Relaxed structures from a DFT study of atomic H adsorbed on bare cubic TaN(100), distorted

They can include metastable forms and reference structures, such as a clean host or a free molecule. Learned potentials proposed many of the starting structures, and made any amorphous part.

A slab (1 H, 48 N and 48 Ta atoms), relaxed in r2SCAN+rVV10 with the first 32 atoms held:
97
Lattice="12.4087 0 0 0 12.4087 0 0 0 22" pbc="T T F"
N 0 0 5
N 3.102 0 5
N 6.204 0 5
N 9.306 0 5
Ta 1.551 1.551 5
Ta 4.653 1.551 5
Ta 7.755 1.551 5
Ta 10.858 1.551 5
N 0 3.102 5
N 3.102 3.102 5
N 6.204 3.102 5
N 9.306 3.102 5
Ta 1.551 4.653 5
Ta 4.653 4.653 5
Ta 7.755 4.653 5
Ta 10.858 4.653 5
N 0 6.204 5
N 3.102 6.204 5
N 6.204 6.204 5
N 9.306 6.204 5
Ta 1.551 7.755 5
Ta 4.653 7.755 5
Ta 7.755 7.755 5
Ta 10.858 7.755 5
N 0 9.306 5
N 3.102 9.306 5
N 6.204 9.306 5
N 9.306 9.306 5
Ta 1.551 10.858 5
Ta 4.653 10.858 5
Ta 7.755 10.858 5
Ta 10.858 10.858 5
Ta 0.216 0.005 7.142
N 4.676 1.383 7.133
N 10.913 1.361 7.108
N 1.548 1.745 7.112
N 7.751 1.714 7.143
Ta 6.069 3.124 7.128
N 1.55 4.442 7.104
N 7.777 4.471 7.134
N 4.632 4.806 7.066
N 10.906 4.826 7.108
Ta 6.336 6.162 7.123
N 4.673 7.586 7.138
N 10.913 7.554 7.106
N 1.5 7.938 7.106
N 7.726 7.906 7.147
Ta 6.058 9.319 7.115
N 1.499 10.665 7.105
N 7.758 10.677 7.141
N 10.905 11.038 7.102
Ta 6.361 12.397 7.115
Ta 9.466 3.091 7.192
Ta 12.214 3.096 7.153
Ta 0.216 6.181 7.152
Ta 2.965 6.189 7.22
Ta 9.226 6.199 7.229
Ta 3.19 9.311 7.226
Ta 9.45 9.292 7.193
Ta 12.188 9.296 7.159
N 4.663 11.036 7.151
Ta 2.962 12.405 7.207
Ta 9.225 12.406 7.23
Ta 3.249 3.116 7.305
Ta 7.886 1.44 9.24
Ta 1.646 1.546 9.21
Ta 10.742 1.47 9.221
Ta 4.565 1.65 9.225
Ta 1.638 4.676 9.208
Ta 10.743 4.727 9.222
Ta 7.887 4.76 9.239
Ta 7.886 7.635 9.243
Ta 10.746 7.667 9.224
Ta 1.673 7.837 9.219
Ta 4.533 7.883 9.238
Ta 1.671 10.801 9.221
Ta 4.536 10.756 9.245
Ta 10.746 10.933 9.22
Ta 7.885 10.968 9.239
N 6.25 3.087 9.338
N 12.377 3.099 9.339
N 6.202 9.31 9.348
Ta 4.601 4.563 9.409
N 0.039 6.216 9.398
N 6.222 6.21 9.35
N 12.38 9.306 9.353
N 0.04 12.398 9.388
N 6.221 12.402 9.356
N 9.293 3.098 9.543
N 3.146 6.228 9.539
N 9.28 9.299 9.54
N 3.149 -0.001 9.585
N 3.011 3.094 9.673
N 9.333 6.2 9.923
N 3.074 9.317 9.898
N 9.332 12.403 9.913
H 4.708 4.482 11.19

A slab (1 H, 48 N and 48 Ta atoms), relaxed in r2SCAN+rVV10 with the first 32 atoms held:
97
Lattice="12.4087 0 0 0 12.4087 0 0 0 22" pbc="T T F"
N 0 0 5
N 3.102 0 5
N 6.204 0 5
N 9.306 0 5
Ta 1.551 1.551 5
Ta 4.653 1.551 5
Ta 7.755 1.551 5
Ta 10.858 1.551 5
N 0 3.102 5
N 3.102 3.102 5
N 6.204 3.102 5
N 9.306 3.102 5
Ta 1.551 4.653 5
Ta 4.653 4.653 5
Ta 7.755 4.653 5
Ta 10.858 4.653 5
N 0 6.204 5
N 3.102 6.204 5
N 6.204 6.204 5
N 9.306 6.204 5
Ta 1.551 7.755 5
Ta 4.653 7.755 5
Ta 7.755 7.755 5
Ta 10.858 7.755 5
N 0 9.306 5
N 3.102 9.306 5
N 6.204 9.306 5
N 9.306 9.306 5
Ta 1.551 10.858 5
Ta 4.653 10.858 5
Ta 7.755 10.858 5
Ta 10.858 10.858 5
Ta 2.965 0.008 7.128
N 4.647 1.378 7.124
N 10.82 1.375 7.107
N 1.547 1.717 7.115
N 7.741 1.754 7.09
Ta 3.248 3.102 7.094
N 1.546 4.487 7.116
N 7.741 4.45 7.09
N 4.648 4.826 7.124
N 10.82 4.829 7.108
Ta 2.964 6.196 7.128
N 4.648 7.583 7.149
N 10.814 7.565 7.106
N 1.577 7.93 7.149
N 7.826 7.94 7.106
Ta 3.267 9.306 7.12
N 1.577 10.683 7.148
N 7.826 10.673 7.106
N 4.649 11.03 7.149
N 10.814 11.047 7.106
Ta 6.342 0.004 7.225
Ta 9.111 0.02 7.153
Ta 9.489 3.102 7.151
Ta 12.253 3.102 7.184
Ta 0.091 6.21 7.224
Ta 6.342 6.2 7.225
Ta 9.111 6.184 7.153
Ta 6.128 9.306 7.218
Ta 9.54 9.306 7.158
Ta 12.281 9.306 7.184
Ta 0.092 12.402 7.224
Ta 6.022 3.102 7.313
Ta 1.431 1.433 9.221
Ta 7.75 1.455 9.191
Ta 10.986 1.472 9.217
N 2.988 3.102 9.239
Ta 7.75 4.75 9.191
Ta 10.986 4.733 9.217
Ta 1.431 4.771 9.221
Ta 1.42 7.651 9.245
Ta 10.971 7.665 9.226
Ta 7.647 7.831 9.222
Ta 7.647 10.782 9.222
Ta 10.971 10.948 9.226
Ta 1.42 10.962 9.245
N 9.38 3.102 9.34
Ta 4.789 7.862 9.252
N 3.122 9.306 9.345
Ta 4.789 10.75 9.252
Ta 4.742 1.776 9.377
Ta 4.74 4.427 9.377
N 3.076 6.207 9.359
N 9.293 6.243 9.442
N 9.338 9.306 9.35
N 3.076 12.406 9.36
N 9.293 12.37 9.441
N 0.012 3.102 9.521
N 6.469 3.102 9.524
N 0.022 9.306 9.547
N 6.165 0.03 9.569
N 6.164 6.174 9.569
N 12.401 6.208 9.926
N 6.242 9.306 9.918
N 12.401 12.405 9.925
H 4.62 3.101 10.915

A slab (1 H, 48 N and 48 Ta atoms), relaxed in rev-vdW-DF2 with the first 32 atoms held:
97
Lattice="12.4534 0 0 0 12.4534 0 0 0 22.0792" pbc="T T F"
N 0 0 5.018
N 3.113 0 5.018
N 6.226 0 5.018
N 9.339 0 5.018
Ta 1.557 1.557 5.018
Ta 4.67 1.557 5.018
Ta 7.783 1.557 5.018
Ta 10.897 1.557 5.018
N 0 3.113 5.018
N 3.113 3.113 5.018
N 6.226 3.113 5.018
N 9.339 3.113 5.018
Ta 1.557 4.67 5.018
Ta 4.67 4.67 5.018
Ta 7.783 4.67 5.018
Ta 10.897 4.67 5.018
N 0 6.226 5.018
N 3.113 6.226 5.018
N 6.226 6.226 5.018
N 9.339 6.226 5.018
Ta 1.557 7.783 5.018
Ta 4.67 7.783 5.018
Ta 7.783 7.783 5.018
Ta 10.897 7.783 5.018
N 0 9.339 5.018
N 3.113 9.339 5.018
N 6.226 9.339 5.018
N 9.339 9.339 5.018
Ta 1.557 10.897 5.018
Ta 4.67 10.897 5.018
Ta 7.783 10.897 5.018
Ta 10.897 10.897 5.018
N 4.655 4.827 7.08
N 10.913 11.066 7.149
N 4.689 1.383 7.154
N 10.92 1.377 7.151
N 1.542 1.729 7.158
N 7.774 1.728 7.163
Ta 6.064 3.127 7.177
Ta 9.468 3.109 7.245
Ta 12.282 3.112 7.169
N 1.549 4.481 7.152
N 7.782 4.49 7.154
N 10.913 4.845 7.152
Ta 0.169 6.22 7.173
Ta 6.362 6.2 7.175
N 4.68 7.608 7.157
N 10.917 7.598 7.153
N 7.758 7.943 7.17
N 1.54 7.958 7.158
Ta 6.071 9.342 7.162
Ta 9.46 9.33 7.245
Ta 12.279 9.332 7.173
N 1.537 10.711 7.159
N 7.776 10.718 7.16
N 4.686 11.072 7.164
Ta 0.17 12.446 7.165
Ta 6.389 12.449 7.167
Ta 3.25 3.121 7.282
Ta 2.996 6.204 7.269
Ta 9.228 6.225 7.258
Ta 3.228 9.341 7.258
Ta 2.993 12.448 7.25
Ta 9.232 12.452 7.256
Ta 1.64 1.515 9.264
Ta 7.871 1.494 9.27
Ta 4.593 1.591 9.259
Ta 10.814 1.556 9.261
Ta 1.627 4.72 9.263
Ta 7.878 4.73 9.267
Ta 10.819 4.662 9.262
Ta 7.874 7.715 9.277
Ta 1.631 7.767 9.265
Ta 10.819 7.785 9.264
Ta 4.588 7.859 9.265
Ta 1.639 10.932 9.269
Ta 4.587 10.857 9.27
Ta 10.815 10.888 9.26
Ta 7.872 10.957 9.269
N 6.253 3.091 9.399
N 12.432 3.108 9.413
Ta 4.63 4.631 9.429
N 6.238 6.239 9.422
N 6.225 9.346 9.418
N 12.434 9.341 9.426
N 0.016 12.45 9.44
N 6.234 12.448 9.432
N 0.014 6.231 9.452
N 3.05 3.105 9.621
N 9.314 3.11 9.643
N 3.149 6.249 9.619
N 9.309 9.334 9.643
N 3.152 -0.001 9.688
N 9.383 6.225 9.742
N 3.067 9.349 9.702
N 9.379 12.448 9.739
H 4.715 4.54 11.221

A slab (1 H, 48 N and 48 Ta atoms), relaxed in vdW-DF2 with the first 32 atoms held:
97
Lattice="12.7711 0 0 0 12.7711 0 0 0 22.6424" pbc="T T F"
N 0 0 5.146
N 3.193 0 5.146
N 6.385 0 5.146
N 9.578 0 5.146
Ta 1.596 1.596 5.146
Ta 4.789 1.596 5.146
Ta 7.981 1.596 5.146
Ta 11.175 1.596 5.146
N 0 3.193 5.146
N 3.193 3.193 5.146
N 6.385 3.193 5.146
N 9.578 3.193 5.146
Ta 1.596 4.789 5.146
Ta 4.789 4.789 5.146
Ta 7.981 4.789 5.146
Ta 11.175 4.789 5.146
N 0 6.385 5.146
N 3.193 6.385 5.146
N 6.385 6.385 5.146
N 9.578 6.385 5.146
Ta 1.596 7.981 5.146
Ta 4.789 7.981 5.146
Ta 7.981 7.981 5.146
Ta 11.175 7.981 5.146
N 0 9.578 5.146
N 3.193 9.578 5.146
N 6.385 9.578 5.146
N 9.578 9.578 5.146
Ta 1.596 11.175 5.146
Ta 4.789 11.175 5.146
Ta 7.981 11.175 5.146
Ta 11.175 11.175 5.146
N 4.639 4.883 7.23
N 11.25 1.385 7.326
N 1.575 1.805 7.331
N 1.574 4.605 7.34
N 11.24 4.951 7.334
N 11.254 7.779 7.324
N 1.545 8.19 7.324
Ta 6.313 9.687 7.327
N 1.552 11.007 7.325
N 11.238 11.338 7.334
Ta 6.474 12.667 7.33
Ta 0.255 0.018 7.37
Ta 3.022 0.031 7.418
N 4.845 1.529 7.359
N 7.95 1.705 7.358
Ta 9.782 3.157 7.398
Ta 12.555 3.174 7.377
Ta 6.333 3.358 7.368
N 8.114 4.65 7.379
Ta 6.417 6.198 7.357
Ta 0.258 6.387 7.376
Ta 3.01 6.402 7.407
N 4.84 7.864 7.353
N 7.926 8.047 7.361
Ta 9.764 9.543 7.407
Ta 12.537 9.561 7.374
N 8.058 11.009 7.394
N 4.729 11.346 7.399
Ta 9.555 6.378 7.517
Ta 3.254 9.598 7.504
Ta 9.537 12.754 7.507
Ta 3.27 3.212 7.591
Ta 8.137 1.458 9.542
Ta 11.035 1.462 9.548
Ta 4.699 1.747 9.549
Ta 11.054 4.898 9.55
Ta 8.116 7.812 9.542
Ta 1.752 8.117 9.543
Ta 4.644 8.149 9.545
Ta 1.752 11.072 9.548
Ta 1.747 1.68 9.559
N 6.45 3.147 9.614
N 0.012 3.2 9.578
Ta 1.768 4.713 9.559
Ta 8.158 4.91 9.574
N 0.026 6.395 9.593
N 6.417 6.373 9.626
Ta 11.026 7.858 9.551
N 0 9.588 9.586
N 6.35 9.576 9.598
Ta 4.651 11.037 9.578
Ta 8.145 11.325 9.578
Ta 11.043 11.277 9.55
N 0.026 12.765 9.599
N 6.437 12.763 9.607
N 3.253 0.018 9.805
N 9.584 3.179 9.79
Ta 4.775 4.711 9.757
N 3.244 6.404 9.772
N 9.54 9.557 9.781
N 3.158 3.179 10.156
N 9.613 6.379 10.299
N 3.181 9.588 10.304
N 9.612 12.765 10.299
H 4.965 4.684 11.54

A slab (1 H, 48 N and 48 Ta atoms), relaxed in RPBE with the first 32 atoms held:
97
Lattice="12.5552 0 0 0 12.5552 0 0 0 22.2596" pbc="T T F"
N 0 0 5.059
N 3.139 0 5.059
N 6.277 0 5.059
N 9.416 0 5.059
Ta 1.569 1.569 5.059
Ta 4.708 1.569 5.059
Ta 7.846 1.569 5.059
Ta 10.986 1.569 5.059
N 0 3.139 5.059
N 3.139 3.139 5.059
N 6.277 3.139 5.059
N 9.416 3.139 5.059
Ta 1.569 4.708 5.059
Ta 4.708 4.708 5.059
Ta 7.846 4.708 5.059
Ta 10.986 4.708 5.059
N 0 6.277 5.059
N 3.139 6.277 5.059
N 6.277 6.277 5.059
N 9.416 6.277 5.059
Ta 1.569 7.846 5.059
Ta 4.708 7.846 5.059
Ta 7.846 7.846 5.059
Ta 10.986 7.846 5.059
N 0 9.416 5.059
N 3.139 9.416 5.059
N 6.277 9.416 5.059
N 9.416 9.416 5.059
Ta 1.569 10.986 5.059
Ta 4.708 10.986 5.059
Ta 7.846 10.986 5.059
Ta 10.986 10.986 5.059
N 4.686 4.86 7.139
N 4.731 1.399 7.213
N 11.034 1.388 7.198
N 7.837 1.736 7.225
N 1.561 1.754 7.202
Ta 12.37 3.134 7.24
Ta 6.137 3.16 7.226
N 1.571 4.505 7.195
N 7.859 4.526 7.217
N 11.026 4.878 7.198
Ta 6.404 6.239 7.221
Ta 0.198 6.261 7.243
N 4.729 7.677 7.219
N 11.034 7.654 7.196
N 1.524 8.029 7.198
N 7.815 8.001 7.231
Ta 6.133 9.427 7.21
Ta 12.348 9.409 7.249
N 1.524 10.795 7.197
N 7.845 10.807 7.223
N 4.722 11.162 7.231
N 11.023 11.161 7.191
Ta 6.43 12.546 7.212
Ta 0.198 12.554 7.234
Ta 9.334 -0.001 7.295
Ta 9.56 3.13 7.276
Ta 3.015 6.261 7.305
Ta 9.336 6.273 7.292
Ta 3.226 9.421 7.29
Ta 9.547 9.404 7.279
Ta 3.01 12.548 7.288
Ta 3.282 3.152 7.362
Ta 7.972 1.463 9.341
Ta 10.877 1.492 9.329
Ta 1.663 1.56 9.32
Ta 4.622 1.651 9.325
Ta 1.647 4.736 9.317
Ta 7.98 4.808 9.34
Ta 10.881 4.777 9.33
Ta 7.977 7.726 9.346
Ta 10.882 7.763 9.332
Ta 1.679 7.912 9.327
Ta 4.587 7.972 9.337
Ta 1.677 10.95 9.33
Ta 4.591 10.899 9.345
Ta 7.973 11.092 9.342
Ta 10.883 11.055 9.327
N 6.316 3.116 9.468
N 12.522 3.134 9.471
Ta 4.663 4.633 9.518
N 0.04 6.288 9.54
N 6.304 6.284 9.483
N 6.262 9.423 9.478
N 12.522 9.417 9.488
N 0.041 12.547 9.528
N 6.297 12.548 9.491
N 3.176 0.001 9.726
N 9.411 3.133 9.667
N 3.172 6.304 9.663
N 9.396 9.408 9.661
N 3.06 3.132 9.758
N 9.445 6.272 10.016
N 3.103 9.43 9.97
N 9.443 12.549 10.002
H 4.751 4.548 11.313

A slab (48 N and 48 Ta atoms), relaxed in rev-vdW-DF2 with the first 32 atoms held:
96
Lattice="12.4534 0 0 0 12.4534 0 0 0 22.0792" pbc="T T F"
N 0 0 5.018
N 3.113 0 5.018
N 6.226 0 5.018
N 9.339 0 5.018
Ta 1.557 1.557 5.018
Ta 4.67 1.557 5.018
Ta 7.783 1.557 5.018
Ta 10.897 1.557 5.018
N 0 3.113 5.018
N 3.113 3.113 5.018
N 6.226 3.113 5.018
N 9.339 3.113 5.018
Ta 1.557 4.67 5.018
Ta 4.67 4.67 5.018
Ta 7.783 4.67 5.018
Ta 10.897 4.67 5.018
N 0 6.226 5.018
N 3.113 6.226 5.018
N 6.226 6.226 5.018
N 9.339 6.226 5.018
Ta 1.557 7.783 5.018
Ta 4.67 7.783 5.018
Ta 7.783 7.783 5.018
Ta 10.897 7.783 5.018
N 0 9.339 5.018
N 3.113 9.339 5.018
N 6.226 9.339 5.018
N 9.339 9.339 5.018
Ta 1.557 10.897 5.018
Ta 4.67 10.897 5.018
Ta 7.783 10.897 5.018
Ta 10.897 10.897 5.018
Ta 0.174 0 7.172
Ta 2.99 0 7.248
Ta 6.382 0 7.165
N 4.683 1.384 7.161
N 10.917 1.378 7.153
N 1.538 1.736 7.153
N 7.772 1.73 7.161
Ta 6.073 3.114 7.164
Ta 9.464 3.113 7.248
Ta 12.28 3.114 7.172
N 1.538 4.491 7.153
N 7.772 4.497 7.161
N 4.682 4.843 7.161
N 10.917 4.849 7.153
Ta 0.173 6.226 7.172
Ta 2.989 6.227 7.248
Ta 6.381 6.226 7.164
N 4.682 7.61 7.16
N 10.917 7.604 7.153
N 1.537 7.962 7.154
N 7.771 7.956 7.161
Ta 6.072 9.34 7.164
Ta 9.464 9.34 7.248
Ta 12.279 9.34 7.172
N 1.537 10.718 7.154
N 7.772 10.724 7.161
N 4.682 11.07 7.161
N 10.917 11.076 7.153
Ta 9.231 0 7.258
Ta 3.224 3.113 7.259
Ta 9.23 6.227 7.258
Ta 3.223 9.34 7.259
Ta 1.639 1.54 9.265
Ta 7.871 1.495 9.27
Ta 4.581 1.618 9.27
Ta 10.814 1.57 9.265
Ta 4.582 4.61 9.27
Ta 1.64 4.687 9.265
Ta 7.872 4.732 9.27
Ta 10.814 4.656 9.265
Ta 7.873 7.722 9.27
Ta 1.64 7.767 9.265
Ta 4.582 7.845 9.27
Ta 10.815 7.798 9.265
Ta 4.582 10.837 9.27
Ta 1.639 10.913 9.265
Ta 10.814 10.883 9.265
Ta 7.872 10.958 9.27
N 0.019 0 9.431
N 6.23 0 9.42
N 6.223 3.113 9.419
N 12.434 3.113 9.428
N 0.019 6.227 9.431
N 6.23 6.227 9.419
N 6.224 9.341 9.42
N 12.434 9.34 9.429
N 3.15 0 9.655
N 9.382 0 9.728
N 3.07 3.114 9.723
N 9.303 3.113 9.652
N 3.151 6.227 9.654
N 9.383 6.227 9.727
N 3.07 9.341 9.725
N 9.304 9.34 9.653
